Relaxed structures from a DFT study of interstitial H near the interface of amorphous HfO2 on amorphous InGaZn4O7

They can include metastable forms and reference structures, such as a clean host or a free molecule. Learned potentials proposed many of the starting structures, and made any amorphous part.

A periodic cell (Ga11HHf40In11O157Zn44, charge -1), relaxed in r2SCAN:
264
Lattice="11 0 0 0 11 0 0 0 26.5684" pbc="T T T"
O 4.388 8.614 0.113
O 10.937 7.097 0.527
O 2.943 6.468 0.656
O 9.717 9.477 0.838
In 1.444 2.499 0.87
O 6.763 8.95 0.898
Zn 7.342 7.091 1.112
Zn 0.157 10.75 1.127
O 6.172 5.54 1.279
O 1.92 9.987 1.253
Zn 5.891 1.794 1.447
O 1.267 4.47 1.47
Zn 2.888 8.363 1.487
O 5.179 10.976 1.471
In 7.988 10.478 1.597
O 10.811 1.554 1.99
Zn 4.43 5.976 1.981
Zn 3.337 0.06 2.128
O 7.784 1.443 2.235
Zn 10.156 7.892 2.181
O 2.599 1.83 2.479
O 5.317 3.28 2.489
Zn 5.547 9.119 2.542
O 8.869 4.123 2.642
Zn 6.886 4.35 2.692
Ga 9.261 2.361 2.786
O 8.407 7.252 2.756
O 4.239 7.779 2.848
Zn 1.447 5.177 3.226
O 3.434 5.407 3.59
O 0.094 6.526 3.606
O 7.049 9.961 3.562
Zn 0.955 1.844 3.727
In 3.719 3.208 3.758
O 10.27 9.187 3.859
O 4.001 10.547 3.954
In 9.019 5.712 4.109
Zn 5.789 0.246 4.379
O 1.686 3.533 4.414
O 9.945 1.877 4.497
O 2.188 8.36 4.498
Zn 8.223 8.742 4.516
O 7.063 4.884 4.591
Ga 3.591 7.011 4.627
Ga 0.403 7.964 4.739
Zn 10.158 10.938 4.721
O 5.046 2.059 4.997
O 1.272 0.292 5.069
Ga 2.747 10.023 5.142
Zn 6.389 3.361 5.494
O 8.278 7.197 5.651
O 5.067 7.39 5.66
O 10.056 4.97 5.837
Zn 1.054 4.7 5.907
Zn 9.574 3.076 6.111
Zn 6.525 6.143 6.094
O 8.887 10.342 6.067
O 2.414 6.111 6.209
O 6.009 10.843 6.363
O 0.112 7.939 6.548
Ga 1.193 1.356 6.625
O 7.785 2.408 6.712
Zn 5.373 8.977 6.714
Zn 4.691 1.325 6.757
Ga 7.702 0.49 6.906
O 0.474 3.008 6.912
O 5.357 4.501 6.869
O 3.293 9.47 6.856
In 9.478 6.575 7.312
O 2.864 1.116 7.372
Zn 10.227 9.566 7.356
Zn 3.708 5.287 7.467
Zn 2.005 7.68 7.526
O 0.072 0.329 7.679
O 7.65 5.523 7.941
O 6.362 8.336 8.315
In 6.615 3.639 8.404
Ga 2.684 10.464 8.445
O 5.232 2.019 8.505
O 7.717 0.268 8.726
Zn 0.648 3.892 8.705
O 10.709 5.585 8.73
O 9.427 8.397 8.741
O 3.479 6.905 8.819
O 1.457 9.113 8.816
O 2.612 4.151 8.868
Zn 3.328 2.365 9.199
Ga 0.244 0.94 9.421
Zn 4.646 8.357 9.391
Zn 5.776 0.522 9.582
In 6.742 6.449 9.575
O 4.209 10.252 9.581
O 2.051 0.788 9.811
O 10.679 2.611 9.814
In 7.725 9.339 9.77
O 5.342 4.903 10.039
In 10.955 8.948 10.295
Zn 8.288 1.369 10.399
O 7.379 3.126 10.424
In 3.286 5.517 10.428
O 10.12 10.895 10.384
Ga 10.292 5.923 10.462
O 6.056 8.007 10.823
O 8.436 6.133 10.879
O 4.058 2.116 11.054
O 0.549 7.119 11.09
O 6.929 10.994 11.085
Zn 5.574 3.362 11.344
In 3.347 0.003 11.506
O 8.945 8.875 11.499
Zn 8.419 4.279 11.634
O 10.417 4.567 11.739
Zn 10.776 2.639 11.764
O 1.605 9.82 11.941
O 2.277 4.615 12.088
O 3.718 6.883 12.129
Zn 2.079 7.97 12.156
Zn 9.401 10.639 12.225
O 9.095 1.615 12.298
Zn 2.736 2.693 12.395
Zn 8.295 7.387 12.523
Ga 5.184 7.96 12.501
O 4.711 9.742 12.597
Zn 6.386 10.788 12.919
O 1.016 1.853 13.002
Zn 0.596 5.466 13.049
O 5.155 4.012 13.174
O 6.528 7.054 13.419
O 3.719 0.953 13.474
O 8.195 4.13 13.586
Zn 3.516 5.166 13.575
Zn 1.051 10.89 13.668
O 6.552 1.615 13.793
Ga 8.275 2.29 13.846
O 1.379 7.159 13.778
O 9.524 6.7 13.896
O 10.204 10.011 13.879
Zn 6.485 5.107 13.963
Zn 10.735 8.157 14.291
O 7.137 9.607 14.3
O 2.965 3.236 14.417
Zn 4.076 10.278 14.592
Hf 4.814 2.248 14.663
O 10.952 4.312 14.659
O 4.495 8.253 14.793
O 2.167 9.774 14.908
Hf 1.147 2.727 14.989
O 9.301 1.557 15.192
Hf 9.28 5.28 15.328
O 3.116 5.792 15.412
Hf 2.561 7.747 15.411
Hf 8.727 10.357 15.353
Hf 6.487 7.865 15.512
O 0.959 0.908 15.646
O 7.253 5.917 15.614
O 4.765 0.714 16.036
O 5.132 3.786 16.036
O 8.452 8.373 16.109
O 0.619 7.987 16.152
O 8.207 3.793 16.264
O 7.526 0.484 16.545
O 10.215 10.041 16.631
O 1.854 3.34 16.838
Hf 1.282 10.298 16.861
O 5.358 6.554 17.026
O 5.874 9.1 17.029
Hf 3.414 4.654 17.066
O 9.803 6.044 17.134
Hf 8.735 2.078 17.217
O 2.861 8.774 17.214
Hf 6.597 4.728 17.368
Hf 10.056 8.059 17.43
Hf 5.838 0.068 17.656
O 1.944 0.688 18.109
O 10.262 3.525 18.082
Hf 4.441 7.928 18.181
O 10.15 1.048 18.312
O 7.243 2.862 18.337
O 2.957 6.201 18.303
Hf 0.92 2.306 18.519
O 4.878 4.256 18.498
O 0.28 9.402 18.655
O 7.679 5.833 18.768
O 8.727 8.664 18.911
O 7.494 0.277 19.005
O 4.712 9.88 18.969
O 5.084 1.489 19.219
Hf 9.569 5.11 19.184
O 2.301 3.765 19.29
O 0.298 6.838 19.353
Hf 9.362 10.598 19.556
O 5.618 7.405 19.81
Hf 4.184 3.221 20.08
Hf 1.86 5.663 20.073
Hf 7.201 1.973 20.298
Hf 7.649 7.641 20.252
O 8.63 3.64 20.396
Hf 1.048 8.743 20.354
O 0.629 1.98 20.534
O 2.767 7.583 20.566
O 2.386 10.28 20.567
Hf 4.347 10.959 20.56
O 8.978 1.111 20.845
O 10.939 4.651 20.752
O 9.006 6.405 20.923
O 5.9 3.402 21.112
O 10.875 10.336 21.07
O 3.324 1.645 21.209
O 3.622 5.06 21.151
O 8.34 9.501 21.287
O 6.168 0.489 21.414
Hf 10.004 2.722 21.562
Hf 4.675 7.369 21.633
Hf 1.574 0.673 21.839
O 4.712 9.421 21.889
O 6.709 7.929 22.123
O 10.941 7.996 22.07
O 1.422 5.966 22.287
Hf 10.252 5.881 22.438
O 5.691 5.862 22.646
O 7.859 2.511 22.688
Hf 6.626 9.981 22.661
Hf 6.582 4.086 22.939
Hf 9.863 9.865 22.853
O 10.85 1.199 22.957
O 1.858 3.371 23.013
O 1.667 9.74 23.044
Hf 3.101 4.805 23.134
O 10.312 3.901 23.229
O 3.544 7.224 23.342
O 8.279 5.5 23.386
Hf 1.519 7.725 23.468
O 8.268 10.916 23.531
O 4.684 3.494 23.641
O 2.303 1.034 23.81
O 8.792 8.302 23.794
Hf 7.09 7.071 24.097
O 5.729 0.599 24.179
Hf 0.663 2.531 24.416
O 10.935 6.711 24.451
O 6.06 8.884 24.469
Hf 7.565 1.478 24.605
O 10.776 9.656 24.726
Hf 4.044 1.906 24.836
Zn 9.162 4.218 24.904
O 2.45 5.659 24.872
O 7.272 3.601 24.96
Hf 1.831 10.434 25.068
O 9.514 1.995 25.193
O 5.577 6.1 25.233
O 2.142 8.397 25.281
Hf 3.888 7.149 25.491
O 2.445 2.907 25.645
Hf 9.83 8.092 25.645
O 3.688 0.03 25.706
O 10.981 4.069 25.732
O 8.184 6.953 25.888
O 0.757 0.917 26.035
H 9.826 1.552 25.993
Hf 5.568 10.157 26.069
O 7.338 0.317 26.257
O 5.245 2.536 26.283
Zn 5.957 4.388 26.262
Hf 1.093 5.63 26.421

A periodic cell (Ga11HHf40In11O157Zn44, charge -1), relaxed in r2SCAN:
264
Lattice="11 0 0 0 11 0 0 0 26.5684" pbc="T T T"
O 4.389 8.613 0.117
O 10.939 7.096 0.529
O 2.944 6.466 0.658
O 9.718 9.475 0.841
In 1.439 2.498 0.873
O 6.765 8.946 0.899
Zn 7.345 7.088 1.113
Zn 0.158 10.746 1.135
O 6.174 5.538 1.281
O 1.921 9.985 1.255
Zn 5.894 1.79 1.447
O 1.267 4.468 1.472
Zn 2.888 8.361 1.49
O 5.181 10.973 1.473
In 7.989 10.474 1.599
O 10.813 1.549 1.998
Zn 4.431 5.973 1.983
Zn 3.338 0.06 2.128
O 7.784 1.438 2.241
Zn 10.156 7.889 2.183
O 2.599 1.828 2.479
O 5.318 3.277 2.487
Zn 5.548 9.115 2.543
O 8.869 4.119 2.645
Zn 6.886 4.348 2.694
Ga 9.262 2.357 2.789
O 8.409 7.248 2.756
O 4.24 7.776 2.851
Zn 1.449 5.174 3.228
O 3.436 5.404 3.592
O 0.096 6.523 3.608
O 7.049 9.956 3.565
Zn 0.956 1.841 3.73
In 3.72 3.205 3.757
O 10.27 9.185 3.861
O 4.001 10.546 3.956
In 9.019 5.709 4.111
Zn 5.79 0.243 4.379
O 1.688 3.53 4.416
O 9.945 1.875 4.501
O 2.189 8.357 4.499
Zn 8.224 8.742 4.522
O 7.063 4.882 4.593
Ga 3.592 7.008 4.629
Ga 0.404 7.961 4.741
Zn 10.16 10.935 4.724
O 5.048 2.057 4.997
O 1.273 0.289 5.071
Ga 2.748 10.021 5.144
Zn 6.39 3.359 5.496
O 8.279 7.195 5.653
O 5.067 7.387 5.662
O 10.057 4.968 5.839
Zn 1.054 4.698 5.909
Zn 9.575 3.074 6.114
Zn 6.526 6.14 6.095
O 8.887 10.338 6.069
O 2.414 6.109 6.211
O 6.01 10.841 6.364
Ga 1.194 1.354 6.627
O 0.113 7.936 6.55
O 7.786 2.405 6.714
Zn 5.373 8.975 6.715
Zn 4.692 1.323 6.758
Ga 7.703 0.487 6.908
O 0.475 3.006 6.914
O 5.358 4.499 6.871
O 3.294 9.468 6.857
In 9.479 6.573 7.314
O 2.865 1.114 7.373
Zn 10.23 9.564 7.359
Zn 3.71 5.286 7.469
Zn 2.006 7.678 7.528
O 0.071 0.328 7.681
O 7.652 5.52 7.943
O 6.363 8.335 8.316
In 6.616 3.637 8.406
Ga 2.685 10.462 8.447
O 5.232 2.017 8.506
O 7.718 0.265 8.727
Zn 0.65 3.89 8.707
O 10.71 5.584 8.732
O 9.428 8.394 8.743
O 3.479 6.904 8.821
O 1.457 9.112 8.817
O 2.613 4.149 8.869
Zn 3.329 2.364 9.2
Ga 0.245 0.938 9.422
Zn 4.647 8.355 9.392
Zn 5.777 0.52 9.583
In 6.743 6.447 9.576
O 4.21 10.249 9.583
O 2.051 0.786 9.812
O 10.68 2.609 9.816
In 7.725 9.337 9.771
O 5.342 4.902 10.041
In 10.956 8.946 10.297
Zn 8.288 1.367 10.401
O 7.379 3.124 10.426
In 3.286 5.515 10.429
O 10.12 10.893 10.386
Ga 10.293 5.921 10.464
O 6.057 8.005 10.825
O 8.437 6.132 10.881
O 4.058 2.115 11.056
O 0.55 7.118 11.092
O 6.929 10.992 11.087
Zn 5.574 3.36 11.346
In 3.347 0.001 11.507
O 8.946 8.874 11.501
Zn 8.42 4.278 11.636
O 10.418 4.566 11.742
Zn 10.777 2.637 11.765
O 1.606 9.818 11.942
O 2.278 4.613 12.09
O 3.718 6.881 12.131
Zn 2.08 7.968 12.158
Zn 9.401 10.638 12.227
O 9.095 1.613 12.299
Zn 2.737 2.692 12.397
Zn 8.296 7.385 12.525
Ga 5.185 7.959 12.501
O 4.712 9.74 12.598
Zn 6.386 10.786 12.921
O 1.016 1.851 13.004
Zn 0.596 5.465 13.051
O 5.155 4.01 13.176
O 6.528 7.053 13.421
O 3.72 0.952 13.476
O 8.195 4.129 13.587
Zn 3.517 5.165 13.577
Zn 1.052 10.888 13.67
O 6.553 1.614 13.795
Ga 8.275 2.289 13.848
O 1.379 7.158 13.78
O 9.524 6.699 13.898
O 10.204 10.01 13.88
Zn 6.486 5.105 13.965
Zn 10.736 8.156 14.293
O 7.137 9.606 14.301
O 2.966 3.234 14.419
Zn 4.077 10.277 14.594
Hf 4.814 2.246 14.665
O 10.952 4.311 14.661
O 4.495 8.252 14.796
O 2.167 9.773 14.91
Hf 1.147 2.725 14.991
O 9.302 1.556 15.193
Hf 9.28 5.279 15.33
O 3.116 5.791 15.413
Hf 2.561 7.746 15.413
Hf 8.728 10.357 15.354
Hf 6.487 7.864 15.514
O 0.96 0.908 15.648
O 7.254 5.915 15.616
O 4.766 0.713 16.038
O 5.132 3.785 16.037
O 8.452 8.373 16.11
O 0.619 7.986 16.154
O 8.208 3.792 16.266
O 7.526 0.483 16.547
O 10.215 10.04 16.632
O 1.855 3.339 16.84
Hf 1.282 10.297 16.863
O 5.358 6.553 17.028
O 5.874 9.099 17.032
Hf 3.415 4.653 17.068
O 9.804 6.044 17.136
Hf 8.735 2.077 17.219
O 2.862 8.773 17.216
Hf 6.597 4.726 17.37
Hf 10.056 8.059 17.431
Hf 5.839 0.067 17.658
O 1.944 0.687 18.111
O 10.262 3.524 18.084
Hf 4.442 7.926 18.183
O 10.151 1.048 18.314
O 7.244 2.861 18.339
O 2.958 6.2 18.304
Hf 0.921 2.305 18.521
O 4.879 4.255 18.499
O 0.279 9.402 18.657
O 7.679 5.831 18.77
O 8.727 8.663 18.913
O 7.495 0.276 19.006
O 4.713 9.878 18.971
O 5.085 1.487 19.222
Hf 9.568 5.108 19.187
O 2.302 3.763 19.293
O 0.301 6.839 19.358
Hf 9.363 10.597 19.558
O 5.619 7.405 19.812
Hf 4.184 3.219 20.082
Hf 1.861 5.662 20.076
Hf 7.202 1.971 20.3
Hf 7.65 7.64 20.255
O 8.631 3.639 20.398
Hf 1.048 8.74 20.355
O 0.629 1.979 20.536
O 2.769 7.582 20.568
O 2.386 10.278 20.569
Hf 4.347 10.957 20.562
O 8.979 1.109 20.847
O 10.939 4.649 20.754
O 9.008 6.405 20.924
O 5.901 3.401 21.113
O 10.876 10.333 21.072
O 3.325 1.643 21.211
O 3.624 5.059 21.152
O 8.341 9.499 21.289
O 6.169 0.487 21.416
Hf 10.005 2.72 21.564
Hf 4.676 7.369 21.634
Hf 1.575 0.67 21.84
O 4.712 9.42 21.892
O 6.709 7.928 22.125
O 10.942 7.995 22.073
O 1.424 5.965 22.289
Hf 10.254 5.88 22.438
O 5.689 5.86 22.648
O 7.858 2.509 22.689
Hf 6.625 9.981 22.665
Hf 6.585 4.085 22.94
Hf 9.862 9.863 22.855
O 10.852 1.199 22.958
O 1.864 3.373 23.018
O 1.669 9.739 23.048
Hf 3.108 4.807 23.136
O 10.315 3.9 23.231
O 3.545 7.221 23.344
O 8.28 5.498 23.385
Hf 1.52 7.724 23.47
O 8.268 10.915 23.534
O 4.688 3.492 23.644
O 2.303 1.032 23.813
O 8.792 8.3 23.797
Hf 7.091 7.068 24.099
O 5.73 0.593 24.182
Hf 0.666 2.533 24.415
O 10.937 6.709 24.453
O 6.059 8.879 24.472
Hf 7.566 1.478 24.611
O 10.776 9.656 24.728
Hf 4.045 1.903 24.838
Zn 9.166 4.218 24.908
O 2.453 5.657 24.875
O 7.279 3.601 24.962
Hf 1.831 10.432 25.071
O 9.516 1.986 25.19
O 5.578 6.098 25.236
O 2.143 8.395 25.283
Hf 3.89 7.148 25.493
Hf 9.831 8.09 25.647
O 3.688 0.029 25.709
O 2.447 2.902 25.651
O 10.984 4.067 25.733
O 8.186 6.948 25.889
O 0.752 0.915 26.038
H 9.85 1.501 25.957
Hf 5.569 10.155 26.071
O 7.339 0.314 26.26
O 5.254 2.531 26.28
Zn 5.96 4.385 26.263
Hf 1.095 5.629 26.423

A periodic cell (Ga11HHf40In11O157Zn44, charge +1), relaxed in r2SCAN:
264
Lattice="11 0 0 0 11 0 0 0 26.5684" pbc="T T T"
O 4.385 8.622 0.17
O 10.951 7.104 0.554
O 2.945 6.478 0.687
In 1.428 2.491 0.876
O 6.778 8.941 0.907
O 9.721 9.481 0.87
Zn 7.353 7.083 1.119
Zn 0.184 10.727 1.139
O 6.183 5.532 1.316
Zn 5.91 1.788 1.443
O 1.271 4.461 1.492
Zn 2.874 8.348 1.515
O 1.9 9.959 1.476
O 5.185 10.971 1.512
In 7.986 10.482 1.595
O 10.829 1.538 2.037
Zn 4.436 5.989 1.988
Zn 3.349 0.063 2.168
Zn 10.167 7.895 2.19
O 7.794 1.425 2.295
O 2.608 1.843 2.491
O 5.363 3.25 2.546
Zn 5.552 9.112 2.517
O 8.889 4.106 2.69
Zn 6.91 4.35 2.711
Ga 9.28 2.343 2.809
O 8.424 7.243 2.785
O 4.256 7.776 2.897
Zn 1.468 5.168 3.237
O 3.449 5.404 3.619
O 0.112 6.505 3.649
O 7.054 9.943 3.577
Zn 0.975 1.835 3.738
In 3.729 3.202 3.75
O 10.268 9.173 3.901
O 4.003 10.566 4.008
In 9.037 5.702 4.132
Zn 5.799 0.226 4.386
O 9.959 1.867 4.533
O 1.714 3.518 4.451
Zn 8.222 8.7 4.486
O 7.081 4.876 4.626
Ga 3.616 7.022 4.632
O 2.196 8.348 4.559
Zn 10.156 10.928 4.742
Ga 0.409 7.952 4.767
O 5.042 2.055 5.023
O 1.276 0.289 5.097
Ga 2.747 10.022 5.168
Zn 6.375 3.356 5.493
O 8.28 7.191 5.675
O 5.055 7.373 5.726
Zn 1.053 4.691 5.929
O 10.054 4.959 5.867
Zn 9.57 3.068 6.127
Zn 6.531 6.138 6.11
O 8.893 10.367 6.103
O 2.396 6.097 6.255
O 6.017 10.841 6.38
Ga 1.19 1.353 6.646
O 0.1 7.934 6.573
O 7.777 2.414 6.733
Zn 5.372 8.981 6.748
Zn 4.686 1.302 6.766
Ga 7.7 0.495 6.938
O 0.471 3.001 6.933
O 5.351 4.495 6.88
O 3.302 9.487 6.882
In 9.471 6.576 7.334
O 2.862 1.129 7.393
Zn 10.218 9.564 7.381
Zn 3.717 5.303 7.485
Zn 1.999 7.671 7.55
O 0.084 0.318 7.701
O 7.628 5.528 7.969
In 6.585 3.655 8.425
O 6.358 8.345 8.35
O 5.238 2.016 8.502
Ga 2.674 10.464 8.464
Zn 0.65 3.889 8.728
O 10.692 5.572 8.736
O 7.711 0.273 8.75
O 3.493 6.907 8.842
O 9.412 8.388 8.754
O 1.452 9.106 8.823
O 2.613 4.154 8.881
Zn 3.325 2.364 9.206
Ga 0.239 0.933 9.442
Zn 4.643 8.362 9.449
Zn 5.755 0.545 9.624
In 6.742 6.464 9.608
O 4.203 10.256 9.591
O 2.046 0.784 9.824
O 10.68 2.605 9.82
In 7.72 9.348 9.8
O 5.348 4.9 10.025
In 10.958 8.948 10.318
Zn 8.276 1.363 10.426
O 7.374 3.127 10.409
In 3.29 5.517 10.445
O 10.108 10.883 10.385
Ga 10.287 5.922 10.471
O 8.434 6.127 10.882
O 6.055 8.001 10.858
O 4.077 2.104 11.037
O 0.554 7.112 11.072
O 6.913 10.989 11.096
Zn 5.578 3.361 11.36
O 8.945 8.868 11.504
In 3.329 10.994 11.523
Zn 8.418 4.276 11.644
O 10.418 4.561 11.732
Zn 10.775 2.637 11.778
O 1.586 9.802 11.922
O 2.288 4.598 12.074
O 3.713 6.891 12.098
Zn 2.071 7.963 12.174
Zn 9.412 10.634 12.242
O 9.087 1.609 12.293
Zn 2.75 2.675 12.4
Zn 8.296 7.39 12.549
Ga 5.168 7.954 12.568
O 4.705 9.743 12.584
Zn 6.375 10.782 12.939
O 1.022 1.836 12.983
Zn 0.571 5.455 13.07
O 5.145 4.014 13.161
O 6.539 7.028 13.423
O 3.712 0.951 13.456
O 8.182 4.113 13.573
Zn 3.495 5.14 13.593
Zn 1.043 10.88 13.689
O 6.543 1.615 13.781
O 1.383 7.131 13.777
Ga 8.272 2.279 13.86
O 9.541 6.675 13.888
O 10.207 9.987 13.877
Zn 6.478 5.086 13.986
Zn 10.74 8.136 14.318
O 7.153 9.589 14.283
O 2.96 3.222 14.408
O 10.939 4.285 14.646
Zn 4.072 10.27 14.596
Hf 4.81 2.24 14.672
O 4.508 8.222 14.73
O 2.174 9.741 14.886
Hf 1.143 2.709 14.992
O 9.309 1.534 15.185
Hf 9.281 5.268 15.345
O 3.116 5.772 15.416
Hf 2.568 7.727 15.417
Hf 8.732 10.337 15.362
Hf 6.495 7.847 15.525
O 0.976 0.877 15.618
O 7.261 5.9 15.62
O 4.758 0.695 16.021
O 5.128 3.777 16.027
O 8.457 8.355 16.114
O 8.206 3.77 16.248
O 0.631 7.957 16.156
O 7.523 0.47 16.539
O 10.232 10.017 16.624
O 1.842 3.326 16.83
Hf 1.297 10.285 16.865
O 5.362 6.557 17.021
O 5.862 9.097 17.014
Hf 3.403 4.642 17.085
O 9.809 6.031 17.14
Hf 8.731 2.064 17.22
O 2.882 8.773 17.196
Hf 6.598 4.715 17.375
Hf 10.071 8.045 17.446
Hf 5.836 0.06 17.657
O 1.94 0.691 18.099
O 10.252 3.513 18.087
Hf 4.445 7.918 18.191
O 10.15 1.034 18.308
O 7.245 2.858 18.337
O 2.958 6.204 18.301
Hf 0.914 2.304 18.525
O 4.879 4.248 18.495
O 0.299 9.394 18.654
O 7.677 5.819 18.764
O 8.738 8.659 18.922
O 7.493 0.274 19.001
O 4.723 9.872 18.973
O 5.089 1.485 19.224
Hf 9.559 5.098 19.194
O 2.304 3.772 19.276
O 0.297 6.838 19.362
Hf 9.36 10.596 19.56
O 5.624 7.4 19.821
Hf 4.182 3.22 20.088
Hf 1.859 5.665 20.081
Hf 7.194 1.965 20.299
Hf 7.651 7.645 20.268
O 8.622 3.632 20.406
Hf 1.049 8.741 20.363
O 0.619 1.983 20.538
O 2.77 7.582 20.567
O 2.384 10.281 20.559
Hf 4.346 10.956 20.561
O 10.934 4.649 20.765
O 8.97 1.104 20.854
O 9 6.398 20.93
O 5.898 3.398 21.122
O 10.868 10.33 21.072
O 3.318 1.647 21.2
O 3.621 5.059 21.155
O 8.33 9.494 21.3
O 6.164 0.486 21.429
Hf 9.992 2.714 21.575
Hf 4.673 7.371 21.642
Hf 1.571 0.675 21.827
O 4.705 9.42 21.898
O 6.703 7.923 22.145
O 10.931 7.991 22.089
O 1.423 5.974 22.299
Hf 10.254 5.877 22.436
O 7.863 2.505 22.708
O 5.667 5.854 22.68
Hf 6.611 9.979 22.678
Hf 6.584 4.08 22.946
Hf 9.85 9.855 22.853
O 10.861 1.203 22.966
O 1.874 3.404 23.038
O 1.663 9.739 23.029
O 10.313 3.901 23.244
Hf 3.133 4.832 23.15
O 8.271 5.497 23.394
O 3.538 7.224 23.354
Hf 1.512 7.723 23.482
O 8.258 10.902 23.552
O 4.691 3.491 23.666
O 2.317 1.048 23.799
O 8.783 8.297 23.819
Hf 7.085 7.064 24.114
O 5.722 0.597 24.22
Hf 0.671 2.56 24.406
O 10.944 6.709 24.482
O 6.027 8.871 24.497
Hf 7.584 1.481 24.62
O 10.778 9.651 24.729
Hf 4.044 1.909 24.86
Zn 9.162 4.232 24.92
O 2.465 5.672 24.902
O 7.283 3.596 24.982
Hf 1.822 10.448 25.018
O 9.523 1.959 25.208
O 5.575 6.11 25.274
O 2.158 8.429 25.288
Hf 3.892 7.174 25.507
O 3.663 0.032 25.741
O 2.429 2.901 25.664
Hf 9.834 8.085 25.654
O 10.975 4.071 25.751
H 9.928 1.383 25.873
O 8.196 6.933 25.907
O 0.756 0.886 26.067
Hf 5.552 10.163 26.078
O 7.311 0.337 26.294
O 5.224 2.558 26.323
Zn 5.956 4.396 26.266
Hf 1.095 5.627 26.434
